Relaxed structures from a DFT study of these cases:
- an O vacancy with added N near the interface of amorphous Al2O3 on amorphous In3GaZn2O8
- an O vacancy near the interface of amorphous Al2O3 on amorphous In3GaZn2O8

They can include metastable forms and reference structures, such as a clean host or a free molecule. Learned potentials proposed many of the starting structures, and made any amorphous part.

A periodic cell (Al52Ga10In30NO157Zn20, net moment 1 μB), relaxed in r2SCAN:
270
Lattice="11 0 0 0 11 0 0 0 26.1985" pbc="T T T"
O 7.536 9.48 0.247
O 0.324 10.068 0.21
In 8.232 3.529 0.404
In 2.553 3.752 0.647
O 5.536 7.171 0.624
Zn 6.926 0.242 0.81
Zn 3.587 0.343 0.773
O 9.217 5.193 1.018
Ga 5.728 5.282 1.052
In 3.459 7.461 1.107
In 9.388 9.102 1.087
O 5.97 3.197 1.151
O 1.305 7.734 1.158
O 3.85 5.224 1.423
In 0.086 6.027 1.425
Zn 0.042 2.427 1.627
O 9.173 2.249 1.717
O 3.266 9.678 1.743
O 3.287 2.038 1.917
Zn 1.329 9.713 1.964
O 1.031 3.991 2.267
O 5.849 0.117 2.434
O 9.445 7.496 2.427
O 0.858 0.798 2.564
O 8.856 10.514 2.585
Zn 8.458 5.729 2.731
In 5.336 2.126 2.797
O 6.522 5.641 2.761
O 3.921 7.267 3.171
Zn 4.127 5.189 3.427
Ga 10.33 0.095 3.514
Ga 2.336 1.541 3.48
Zn 8.864 2.727 3.547
O 0.567 6.517 3.63
In 4.275 9.451 3.582
O 0.252 9.445 3.652
O 7.158 1.966 3.955
O 9.438 4.505 4.025
Ga 10.192 7.741 4.144
O 4.712 3.524 4.208
O 6.152 8.92 4.204
In 7.264 10.699 4.161
O 3.529 0.359 4.286
In 0.648 4.439 4.322
Zn 2.308 7.124 4.311
O 10.037 1.497 4.618
In 6.424 6.889 4.589
O 2.661 5.289 4.833
O 1.764 2.579 4.893
O 8.543 7.134 5.037
O 2.951 8.708 5.253
Zn 1.188 9.494 5.4
In 6.308 2.87 5.648
O 8.827 10.156 5.606
O 6.851 4.991 5.689
O 10.844 8.108 5.926
O 6.327 0.48 5.991
Zn 4.299 0.49 6.057
In 8.96 4.984 6.079
In 3.137 3.896 6.211
O 0.112 4.85 6.311
O 5.187 6.946 6.303
In 9.169 1.042 6.493
Zn 1.176 1.601 6.544
O 4.498 2.367 6.614
O 8.131 2.948 6.76
In 8.868 8.407 6.888
O 1.172 10.663 6.889
Zn 0.386 6.57 7.078
In 3.893 8.241 7.162
Zn 5.883 5.48 7.337
O 10.612 2.007 7.535
O 4.295 10.286 7.62
O 9.364 6.421 7.677
O 2.118 2.853 7.755
O 1.789 7.751 7.896
In 6.432 10.756 8.01
O 4.182 4.72 8.077
O 7.187 8.747 8.087
Ga 0.929 9.466 8.237
O 8.367 0.547 8.396
In 4 2.543 8.709
O 10.178 9.142 8.827
O 5.962 1.726 8.895
In 7.802 2.768 8.875
O 6.84 4.814 8.932
In 0.38 3.017 9.138
Zn 8.642 5.595 9.278
O 4.389 8.034 9.297
O 9.448 3.848 9.753
Zn 2.263 7.478 9.839
O 1.801 9.636 9.864
In 3.932 10.103 9.863
O 3.252 1.069 9.988
In 6.581 8.215 10.046
In 4.839 5.19 10.057
In 9.288 0.056 10.176
O 6.042 10.283 10.209
O 10.866 1.326 10.396
O 1.84 3.734 10.424
Ga 10.162 8.039 10.38
O 8.511 7.184 10.458
Zn 1.508 0.433 10.69
O 4.642 3.233 10.721
O 0.525 6.884 10.671
Zn 5.966 1.555 10.899
O 7.967 1.642 10.895
O 3.189 6.275 11.055
O 6.028 6.449 11.2
Ga 3.024 2.755 11.588
O 9.864 9.509 11.551
In 9.23 2.896 11.933
In 1.41 5.275 11.896
O 3.687 9.527 12.014
Zn 7.902 6.304 12.162
O 2.138 1.29 12.331
In 4.465 7.467 12.254
O 10.888 3.895 12.492
O 6.228 8.633 12.533
O 5.265 1.27 12.689
O 8.021 4.505 12.717
Zn 5.434 10.38 12.777
O 2.938 4.091 12.874
O 10.057 1.326 13.327
Ga 9.901 8.965 13.331
O 8.658 7.584 13.489
Ga 0.877 1.414 13.619
In 2.421 9.397 13.652
O 0.576 8.333 13.798
O 3.43 7.502 13.992
O 0.82 5.625 14.062
Ga 5.891 2.079 14.188
Al 10.968 4.123 14.235
O 7.709 2.298 14.378
O 5.755 3.925 14.384
Al 7.652 4.166 14.43
Zn 3.884 4.455 14.396
In 7.054 8.478 14.47
O 1.321 10.903 14.576
O 6.289 10.388 14.661
O 1.01 2.816 14.784
O 9.352 9.89 14.869
Al 0.678 7.034 15.015
In 9.187 1.071 15.243
N 9.411 4.07 15.288
O 7.367 5.737 15.442
O 3.086 9.363 15.716
Al 3.637 7.62 15.839
O 5.274 1.564 15.923
O 4.059 5.772 15.909
O 5.641 7.675 15.908
O 10.196 7.255 15.978
O 1.93 6.88 16.214
Al 6.142 0.047 16.266
O 3.053 3.525 16.29
Al 9.797 8.993 16.347
Al 1.858 10.517 16.262
Al 5.773 5.811 16.375
Al 8.66 6.475 16.466
Al 1.274 2.617 16.56
Al 2.39 5.183 16.692
O 8.131 8.265 16.721
O 7.836 0.322 16.791
O 10.448 1.984 16.773
O 2.146 1.124 16.863
O 0.31 9.748 16.938
Al 4.559 2.85 16.96
O 0.696 4.33 17.01
Al 9.766 3.636 17.192
O 5.729 4.182 17.26
O 5.492 9.844 17.385
Al 6.467 8.273 17.499
O 8.876 5.215 17.689
O 8.03 2.866 17.771
O 6.63 6.432 17.939
O 3.886 7.749 17.867
Al 7.252 4.395 18.154
O 2.598 10.252 18.226
Al 7.91 1.219 18.323
O 2.557 5.312 18.447
Al 4.087 9.407 18.358
O 4.223 2.027 18.46
Al 2.558 1.134 18.709
O 1.449 2.586 18.737
Al 0.844 9.642 18.674
Al 2.705 6.971 18.942
Al 1.079 4.388 19.033
O 10.21 3.524 19.09
O 6.464 0.617 19.165
O 1.327 8.022 19.153
O 6.783 8.561 19.246
O 10.139 9.121 19.247
O 9.309 0.896 19.355
Al 10.866 1.879 19.445
O 0.044 5.795 19.422
O 0.784 0.237 19.525
Al 7.184 6.83 19.704
O 7.448 4.758 19.885
Al 9.426 5.058 19.856
Al 10.65 7.467 19.895
Al 5.07 1.568 19.978
O 8.902 6.84 19.992
O 4.508 9.391 20.147
Al 6.355 10.022 20.294
Al 9.454 10.374 20.254
O 3.33 0.915 20.409
O 3.403 6.814 20.552
O 1.807 4.332 20.876
O 5.897 6.425 20.873
O 5.888 2.86 20.976
O 7.95 10.222 21.067
O 0.412 1.937 21.214
Al 6.102 4.665 21.322
Al 4.793 7.798 21.308
Al 0.927 0.23 21.429
O 5.547 0.393 21.387
O 2.045 9.854 21.535
Al 3.763 10.514 21.485
O 9.799 4.674 21.573
Al 2.903 5.516 21.626
O 0.11 7.473 21.611
O 10.392 10.431 21.721
O 6.136 8.814 21.978
Al 1.327 3.12 22.061
O 4.326 4.602 22.202
Al 6.484 1.704 22.313
Al 1.663 8.182 22.383
Al 0.061 5.782 22.482
O 3.583 8.298 22.591
O 8.146 2.313 22.686
Al 7.523 9.601 22.663
O 7.148 4.876 22.828
O 1.838 6.322 22.783
Al 8.8 4.132 22.947
O 2.717 2.441 22.999
O 0.577 4.059 23.308
O 3.944 10.939 23.294
O 0.975 0.447 23.419
Al 10.424 10.031 23.421
Al 4.103 3.421 23.509
O 8.949 8.927 23.473
O 6.986 0.103 23.564
O 5.55 2.409 23.688
O 9.762 5.906 23.73
Al 2.608 0.883 23.872
O 0.71 8.829 23.859
O 4.958 6.445 24.083
Al 6.509 5.773 24.235
Al 4.094 7.913 24.217
Al 8.53 1.547 24.264
Al 9.202 7.396 24.408
Al 5.372 10.811 24.351
O 9.801 0.342 24.569
O 9.308 3.38 24.595
O 7.507 7.131 24.839
O 5.333 9.107 24.826
Al 0.043 3.853 24.954
O 3.97 3.398 25.296
Al 0.497 0.611 25.368
O 2.768 8.043 25.352
O 2.316 0.621 25.552
Al 5.652 2.595 25.591
O 6.556 4.619 25.579
Al 0.974 8.411 25.623
O 7.431 1.798 25.651
O 5.156 0.772 25.833
O 10.221 7.766 25.796
Al 6.503 8.222 25.83
O 0.425 2.337 25.861
O 0.989 4.957 25.96

A periodic cell (Al52Ga10In30NO157Zn20, charge +1), relaxed in r2SCAN:
270
Lattice="11 0 0 0 11 0 0 0 26.1985" pbc="T T T"
O 7.546 9.486 0.248
O 0.337 10.064 0.215
In 8.23 3.518 0.436
O 5.535 7.162 0.617
In 2.554 3.734 0.682
Zn 6.953 0.246 0.828
Zn 3.609 0.326 0.776
O 9.229 5.176 1.027
Ga 5.729 5.275 1.068
In 3.463 7.452 1.104
In 9.398 9.103 1.089
O 5.982 3.18 1.162
O 1.316 7.729 1.157
O 3.855 5.213 1.432
In 0.09 6.027 1.437
Zn 0.039 2.404 1.648
O 9.171 2.22 1.725
O 3.271 9.665 1.743
O 3.288 2.016 1.924
Zn 1.335 9.709 1.971
O 1.033 3.959 2.288
O 5.849 0.105 2.431
O 9.444 7.487 2.416
O 0.856 0.775 2.58
O 8.849 10.507 2.586
Zn 8.461 5.722 2.737
In 5.329 2.111 2.804
O 6.526 5.633 2.765
O 3.922 7.253 3.173
Zn 4.11 5.178 3.437
Ga 10.319 0.078 3.528
Ga 2.335 1.524 3.486
Zn 8.862 2.708 3.555
O 0.556 6.498 3.626
O 0.24 9.425 3.648
In 4.271 9.438 3.58
O 7.151 1.953 3.958
O 9.429 4.487 4.03
Ga 10.184 7.727 4.134
O 4.699 3.513 4.214
O 6.141 8.914 4.223
In 7.256 10.688 4.16
O 3.542 0.351 4.287
In 0.632 4.421 4.332
Zn 2.297 7.108 4.297
O 10.028 1.482 4.631
In 6.406 6.876 4.584
O 2.639 5.275 4.835
O 1.758 2.559 4.899
O 8.531 7.113 5.02
O 2.926 8.7 5.237
Zn 1.164 9.479 5.397
In 6.3 2.866 5.643
O 8.827 10.144 5.592
O 6.841 4.979 5.692
O 10.829 8.084 5.921
O 6.343 0.481 6.011
Zn 4.311 0.478 6.052
In 8.944 4.974 6.079
In 3.122 3.871 6.201
O 0.09 4.828 6.325
O 5.143 6.908 6.275
In 9.132 1.02 6.498
Zn 1.155 1.573 6.531
O 4.497 2.353 6.619
O 8.111 2.936 6.774
In 8.855 8.389 6.855
O 1.151 10.64 6.889
Zn 0.365 6.548 7.085
In 3.851 8.215 7.127
Zn 5.852 5.46 7.327
O 10.59 1.974 7.52
O 4.294 10.268 7.616
O 9.333 6.413 7.683
O 2.098 2.829 7.751
O 1.746 7.739 7.896
O 7.142 8.732 7.993
In 6.42 10.753 8.027
O 4.142 4.702 8.062
Ga 0.872 9.444 8.229
O 8.343 0.538 8.428
In 3.98 2.517 8.694
O 10.126 9.133 8.835
In 7.773 2.76 8.874
O 6.795 4.82 8.94
O 5.932 1.696 8.953
In 0.344 3.004 9.098
O 4.348 7.97 9.224
Zn 8.614 5.576 9.279
O 9.428 3.841 9.748
O 1.766 9.626 9.848
In 3.895 10.081 9.81
Zn 2.192 7.494 9.853
In 6.513 8.093 9.874
O 3.213 1.057 9.979
In 4.729 5.234 10.028
In 9.222 0.065 10.24
O 6.025 10.129 10.244
O 10.819 1.326 10.405
Ga 10.086 8.021 10.37
O 1.719 3.719 10.458
O 8.437 7.157 10.472
Zn 1.462 0.423 10.651
O 4.56 3.274 10.7
O 0.457 6.88 10.663
O 7.935 1.691 10.918
Zn 5.948 1.818 10.964
O 3.128 6.307 11.077
O 5.936 6.476 11.183
Ga 2.948 2.737 11.559
O 9.72 9.45 11.58
In 9.233 2.975 11.903
In 1.369 5.3 11.908
O 3.708 9.492 11.939
Zn 7.757 6.34 12.176
O 2.097 1.249 12.32
In 4.431 7.46 12.316
Zn 5.576 10.336 12.369
O 5.271 1.174 12.629
O 10.7 4.18 12.61
O 7.865 4.49 12.607
O 6.247 8.568 12.664
O 2.856 4.061 12.838
O 10.02 1.398 13.27
Ga 9.926 8.925 13.348
Ga 0.825 1.439 13.592
In 2.49 9.558 13.622
O 8.661 7.464 13.7
O 0.659 8.388 13.655
O 3.354 7.606 14.018
Ga 5.897 1.826 14.217
O 5.594 3.697 14.239
O 1.037 5.658 14.175
Al 7.374 4.155 14.275
Al 10.988 4.285 14.34
O 7.677 2.349 14.431
Zn 3.813 4.363 14.375
In 6.993 8.691 14.558
O 1.307 10.968 14.594
O 0.962 2.873 14.72
O 6.377 10.65 14.687
O 9.394 9.946 14.806
Al 0.841 7.173 14.955
N 9.251 4.607 15.102
O 7.048 5.806 15.083
In 9.147 1.089 15.188
Al 8.783 6.456 15.327
O 3.099 9.45 15.724
O 4.005 5.804 15.835
O 10.276 7.385 15.779
Al 3.63 7.695 15.858
O 5.568 7.758 15.933
O 5.253 1.558 16.008
O 3.018 3.556 16.262
Al 5.718 5.901 16.278
O 1.935 6.992 16.298
Al 9.791 9.023 16.31
Al 1.847 10.563 16.279
Al 6.193 0.106 16.376
Al 1.299 2.644 16.467
O 8.085 8.364 16.488
Al 2.362 5.247 16.641
O 10.456 2.028 16.658
O 8.981 5.041 16.671
O 7.909 0.367 16.834
O 2.139 1.173 16.885
Al 4.544 2.893 16.937
O 0.656 4.319 16.938
O 0.302 9.79 16.947
O 5.742 4.213 17.097
Al 9.878 3.567 17.307
O 5.548 9.851 17.418
Al 6.553 8.253 17.456
O 8.12 2.935 17.718
O 6.735 6.382 17.817
Al 7.291 4.489 17.892
O 3.893 7.765 17.879
O 2.614 10.289 18.233
Al 7.959 1.298 18.336
Al 4.106 9.425 18.337
O 2.529 5.33 18.411
O 4.221 2.137 18.48
Al 2.581 1.186 18.719
Al 0.856 9.666 18.679
O 1.448 2.621 18.8
Al 2.706 6.988 18.927
O 6.487 0.685 19.124
O 10.225 3.562 19.11
Al 1.111 4.415 19.076
O 1.339 8.045 19.177
O 6.822 8.497 19.211
O 10.152 9.144 19.248
O 9.341 0.961 19.385
O 0.009 5.808 19.363
Al 10.906 1.901 19.526
O 0.793 0.253 19.564
O 7.69 4.831 19.581
Al 7.253 6.748 19.636
Al 10.664 7.492 19.901
Al 5.103 1.615 19.962
Al 9.463 5.079 19.991
O 8.943 6.872 20.086
O 4.545 9.398 20.126
Al 6.382 10.002 20.246
Al 9.482 10.405 20.25
O 3.371 0.938 20.395
O 3.429 6.79 20.535
O 5.933 6.337 20.806
O 1.781 4.379 20.91
O 5.936 2.917 20.977
O 7.963 10.234 21.03
O 0.424 1.951 21.272
Al 4.835 7.775 21.266
O 5.586 0.417 21.353
Al 0.94 0.231 21.468
Al 5.967 4.666 21.471
O 2.081 9.873 21.548
Al 3.802 10.532 21.462
O 9.846 4.639 21.643
O 0.167 7.447 21.61
Al 2.89 5.555 21.659
O 10.399 10.434 21.733
O 6.178 8.779 21.928
Al 1.339 3.14 22.104
Al 6.506 1.704 22.324
O 4.279 4.595 22.25
Al 1.694 8.201 22.395
Al 0.099 5.796 22.554
O 3.624 8.28 22.563
Al 7.54 9.6 22.628
O 8.159 2.327 22.711
O 7.147 4.884 22.849
O 1.869 6.349 22.846
O 2.723 2.425 23.013
Al 8.803 4.139 22.998
O 3.981 10.94 23.276
O 0.989 0.438 23.428
O 0.629 4.088 23.365
Al 10.427 10.029 23.434
O 6.991 0.098 23.538
O 8.952 8.928 23.466
Al 4.083 3.405 23.562
O 5.557 2.429 23.686
O 9.754 5.914 23.746
Al 2.629 0.853 23.873
O 0.72 8.832 23.859
O 4.975 6.43 24.061
Al 4.109 7.9 24.203
Al 8.56 1.557 24.283
Al 6.525 5.78 24.277
Al 9.202 7.41 24.42
Al 5.395 10.796 24.351
O 9.818 0.343 24.581
O 9.334 3.378 24.62
O 5.35 9.093 24.812
O 7.517 7.135 24.865
Al 0.065 3.843 24.998
O 3.974 3.377 25.332
O 2.783 8.04 25.34
Al 0.52 0.602 25.381
O 2.34 0.594 25.55
Al 5.664 2.579 25.604
O 6.564 4.614 25.6
Al 0.989 8.41 25.625
O 7.442 1.795 25.652
O 5.172 0.76 25.828
O 10.232 7.774 25.795
Al 6.508 8.229 25.846
O 0.455 2.325 25.883
O 1.003 4.956 25.993

A periodic cell (Al52Ga10In30NO157Zn20, charge +1), relaxed in r2SCAN:
270
Lattice="11 0 0 0 11 0 0 0 26.1985" pbc="T T T"
O 0.328 10.067 0.211
O 7.53 9.472 0.253
In 8.236 3.51 0.403
In 2.549 3.741 0.647
O 5.536 7.156 0.621
Zn 6.917 0.234 0.803
Zn 3.593 0.333 0.768
O 9.223 5.174 1.013
Ga 5.728 5.269 1.045
In 3.461 7.449 1.095
In 9.387 9.103 1.087
O 5.973 3.194 1.156
O 1.31 7.729 1.16
O 3.851 5.212 1.418
In 0.087 6.024 1.427
Zn 0.044 2.418 1.63
O 9.177 2.23 1.715
O 3.273 9.669 1.735
O 3.3 2.03 1.913
Zn 1.337 9.708 1.953
O 1.037 3.972 2.278
O 5.849 0.108 2.435
O 9.444 7.485 2.42
O 0.865 0.779 2.557
O 8.86 10.51 2.583
Zn 8.46 5.717 2.717
In 5.335 2.12 2.798
O 6.525 5.625 2.76
O 3.941 7.258 3.159
Zn 4.127 5.187 3.411
Ga 10.336 0.085 3.509
Ga 2.344 1.522 3.458
Zn 8.877 2.727 3.536
O 0.573 6.505 3.628
O 0.252 9.429 3.639
In 4.298 9.451 3.556
O 7.168 1.963 3.94
O 9.448 4.502 4.024
Ga 10.202 7.731 4.126
In 7.275 10.687 4.139
O 4.71 3.525 4.222
O 6.164 8.912 4.203
O 3.55 0.358 4.277
In 0.654 4.429 4.326
Zn 2.32 7.118 4.281
O 10.058 1.498 4.608
In 6.424 6.877 4.566
O 2.66 5.288 4.827
O 1.78 2.566 4.868
O 8.55 7.118 5.027
O 2.971 8.703 5.222
Zn 1.203 9.471 5.366
In 6.342 2.863 5.633
O 8.855 10.147 5.574
O 6.865 4.978 5.688
O 10.859 8.09 5.917
Zn 4.324 0.482 6.041
O 6.357 0.465 5.979
In 3.198 3.848 6.13
In 8.969 5 6.068
O 0.11 4.819 6.334
O 5.206 6.938 6.29
In 9.174 1.03 6.464
Zn 1.199 1.556 6.484
O 4.554 2.347 6.62
O 8.168 2.941 6.751
In 8.881 8.395 6.837
O 1.241 10.631 6.855
Zn 0.407 6.554 7.069
In 3.902 8.243 7.117
Zn 5.885 5.464 7.32
O 10.661 1.864 7.556
O 4.313 10.286 7.623
O 2.149 2.826 7.673
O 9.379 6.433 7.68
O 1.808 7.755 7.873
O 7.206 8.74 8.031
In 6.435 10.742 7.994
O 4.205 4.703 8.07
Ga 0.95 9.46 8.208
O 8.354 0.539 8.366
In 3.999 2.555 8.695
In 7.795 2.751 8.842
O 10.196 9.175 8.842
O 5.956 1.689 8.908
O 6.861 4.816 8.938
In 0.435 3.038 9.024
O 4.413 8.014 9.242
Zn 8.676 5.582 9.272
O 9.486 3.821 9.672
Zn 2.331 7.514 9.806
O 1.823 9.664 9.835
In 6.574 8.128 9.925
In 3.958 10.111 9.856
O 3.256 1.088 10.003
In 4.868 5.189 10.041
In 9.285 10.981 10.102
O 6.08 10.175 10.246
O 1.929 3.703 10.306
O 10.816 1.346 10.406
Ga 10.187 8.024 10.366
O 8.532 7.162 10.471
O 0.579 6.893 10.587
Zn 1.486 0.441 10.653
O 4.683 3.241 10.716
Zn 5.982 1.645 10.903
O 7.975 1.652 10.865
O 3.268 6.306 11.028
O 6.071 6.432 11.233
Ga 3.045 2.702 11.545
O 9.8 9.468 11.55
In 9.497 2.719 11.717
In 1.517 5.294 11.757
O 3.737 9.484 11.977
O 2.098 1.267 12.314
O 10.979 3.933 12.259
Zn 7.848 6.526 12.252
In 4.505 7.447 12.326
O 5.24 1.177 12.609
Zn 5.549 10.314 12.605
O 6.29 8.548 12.684
O 2.912 4.049 12.81
O 8.392 4.696 13.012
O 10.037 1.351 13.308
Ga 9.903 8.975 13.344
Ga 0.858 1.422 13.62
In 2.471 9.49 13.638
O 8.671 7.554 13.686
O 0.619 8.403 13.694
O 0.93 5.683 13.923
Al 10.991 4.23 13.968
O 3.389 7.556 14.002
O 5.589 3.768 14.089
Ga 5.811 1.889 14.178
Al 7.322 4.114 14.383
Zn 3.79 4.438 14.384
N 9.219 4.645 14.386
O 7.598 2.337 14.477
In 7.054 8.627 14.625
O 1.322 10.952 14.593
O 0.91 2.916 14.686
O 6.28 10.566 14.655
O 9.374 9.946 14.84
Al 0.737 7.091 14.893
In 9.098 1.084 15.212
O 7.064 5.726 15.227
Al 8.832 6.108 15.576
O 3.049 9.408 15.724
O 10.201 7.276 15.806
O 5.161 1.579 15.941
O 3.997 5.784 15.877
Al 3.595 7.661 15.854
O 5.562 7.739 15.957
O 1.88 6.908 16.191
Al 6.097 0.103 16.323
O 2.967 3.552 16.258
Al 9.757 8.954 16.318
Al 1.809 10.542 16.295
Al 1.182 2.678 16.449
Al 5.694 5.908 16.386
O 10.337 2.129 16.619
O 8.048 8.47 16.603
Al 2.316 5.221 16.681
O 7.788 0.415 16.806
O 1.992 1.183 16.89
O 0.26 9.743 16.947
Al 4.494 2.899 16.956
O 0.602 4.339 16.995
O 5.716 4.201 17.149
O 8.819 5.11 17.108
Al 9.755 3.612 17.407
O 5.467 9.868 17.406
Al 6.511 8.299 17.497
O 8.019 2.91 17.848
O 6.608 6.427 17.929
O 3.81 7.769 17.865
Al 7.272 4.512 18.003
O 2.558 10.295 18.207
Al 4.048 9.426 18.347
Al 7.877 1.26 18.359
O 2.497 5.332 18.437
O 4.16 2.09 18.464
Al 2.494 1.18 18.724
Al 0.8 9.657 18.687
O 1.381 2.622 18.838
Al 2.669 6.988 18.958
Al 1.07 4.412 19.104
O 6.423 0.639 19.162
O 10.15 3.548 19.184
O 1.295 8.036 19.172
O 6.787 8.562 19.247
O 10.116 9.131 19.281
O 9.297 0.924 19.372
O 10.978 5.79 19.425
O 0.756 0.25 19.572
Al 10.845 1.897 19.567
Al 7.184 6.822 19.678
O 7.514 4.812 19.778
Al 10.628 7.478 19.917
Al 5.038 1.594 19.967
Al 9.398 5.079 20.019
O 8.891 6.856 20.06
O 4.489 9.399 20.137
Al 6.335 10.029 20.287
Al 9.44 10.392 20.271
O 3.314 0.926 20.402
O 3.391 6.809 20.553
O 1.781 4.367 20.917
O 5.892 6.414 20.851
O 5.897 2.885 20.954
O 7.927 10.253 21.067
O 0.387 1.942 21.3
Al 6.075 4.675 21.327
Al 4.789 7.801 21.291
O 5.529 0.413 21.387
Al 0.911 0.225 21.484
Al 3.753 10.525 21.483
O 0.127 7.444 21.628
O 2.038 9.859 21.551
O 9.813 4.648 21.666
Al 2.902 5.538 21.662
O 10.368 10.434 21.749
O 6.128 8.819 21.96
Al 1.334 3.131 22.103
O 4.319 4.599 22.205
Al 6.471 1.717 22.297
Al 1.666 8.187 22.399
Al 0.087 5.783 22.561
O 3.588 8.298 22.582
O 8.134 2.303 22.695
Al 7.516 9.595 22.653
O 7.145 4.875 22.817
O 1.86 6.339 22.836
O 2.728 2.432 23.002
Al 8.775 4.095 22.994
O 3.944 10.933 23.298
O 0.979 0.442 23.442
O 0.62 4.078 23.359
Al 10.401 10.008 23.443
Al 4.102 3.422 23.519
O 8.93 8.909 23.475
O 6.996 0.098 23.573
O 5.551 2.412 23.683
O 9.783 5.904 23.791
Al 2.615 0.88 23.887
O 0.7 8.824 23.866
O 4.952 6.435 24.077
Al 6.502 5.766 24.236
Al 4.092 7.907 24.21
Al 8.489 1.485 24.26
Al 5.373 10.802 24.35
Al 9.193 7.392 24.431
O 9.792 0.323 24.582
O 9.307 3.364 24.61
O 7.5 7.116 24.849
O 5.337 9.097 24.819
Al 0.033 3.859 24.982
O 3.971 3.392 25.301
O 2.769 8.047 25.348
Al 0.496 0.61 25.37
O 2.317 0.627 25.564
Al 5.652 2.593 25.592
O 6.552 4.598 25.569
Al 0.975 8.41 25.628
O 7.422 1.784 25.658
O 5.155 0.767 25.829
O 10.217 7.776 25.809
Al 6.5 8.214 25.833
O 0.426 2.336 25.869
O 0.991 4.959 25.981
